Relaxed surfaces of YPd5In (Cmmm)

Miller indices refer to the conventional cell with roughly a = 4.1 Å, b = 28.6 Å, c = 4.0 Å. A slab's termination, or an adsorbate's site, needn't be the most stable one. Unless it was free, the lattice is the bulk crystal's, which may come from another functional.

A (010) slab (2 In, 10 Pd and 2 Y atoms), relaxed in RPBE:
14
Lattice="4.0914 0 0 0 4.1948 0 0 0 27.9367" pbc="T T F"
Pd 2.046 0 7.83
In 0 2.097 7.798
Pd 0 0 9.782
Pd 2.046 2.097 9.772
Pd 2.046 0 11.856
Y 0 2.097 11.889
Pd 0 0 13.968
Pd 2.046 2.097 13.968
Y 0 2.097 16.048
Pd 2.046 0 16.081
Pd 0 0 18.155
Pd 2.046 2.097 18.164
Pd 2.046 0 20.107
In 0 2.097 20.139

A (010) slab with O added as an adsorbate (8 In, 1 O, 40 Pd and 8 Y atoms), relaxed in RPBE with the first 32 atoms held:
57
Lattice="0 8.3896 0 -8.1827 -4.1948 0 0 0 27.9367" pbc="T T F"
In -4.091 -2.097 6.548
In -4.091 2.097 6.548
In 0 2.097 6.548
In 0 6.292 6.548
Pd -6.137 0 6.58
Pd -2.046 0 6.58
Pd -6.137 4.195 6.58
Pd -2.046 4.195 6.58
Pd -6.137 -2.097 8.522
Pd -4.091 0 8.532
Pd 0 0 8.532
Pd -6.137 2.097 8.522
Pd -2.046 2.097 8.522
Pd -4.091 4.195 8.532
Pd 0 4.195 8.532
Pd -2.046 6.292 8.522
Y -4.091 -2.097 10.639
Pd -6.137 0 10.606
Pd -2.046 0 10.606
Y -4.091 2.097 10.639
Y 0 2.097 10.639
Pd -6.137 4.195 10.606
Pd -2.046 4.195 10.606
Y 0 6.292 10.639
Pd -6.137 -2.097 12.718
Pd -4.091 0 12.718
Pd 0 0 12.718
Pd -6.137 2.097 12.718
Pd -2.046 2.097 12.718
Pd -4.091 4.195 12.718
Pd 0 4.195 12.718
Pd -2.046 6.292 12.718
Y -4.091 -2.097 14.816
Pd -6.136 0 14.812
Pd -2.053 0 14.821
Y -4.091 2.097 14.816
Y 0 2.103 14.821
Pd -6.129 4.195 14.821
Pd -2.046 4.195 14.812
Y 0 6.287 14.821
Pd -6.151 -2.11 16.93
Pd -4.129 0 16.896
Pd 0 0 16.877
Pd -6.151 2.11 16.93
Pd -2.031 2.085 16.93
Pd -4.053 4.195 16.896
Pd 0 4.195 16.918
Pd -2.031 6.304 16.93
In -4.091 -2.097 18.905
Pd -6.164 0 18.87
Pd -2.205 0 18.872
In -4.091 2.097 18.905
Pd -5.978 4.195 18.872
Pd -2.019 4.195 18.87
In 0 2.084 19.007
In 0 6.306 19.007
O 0 0 19.813
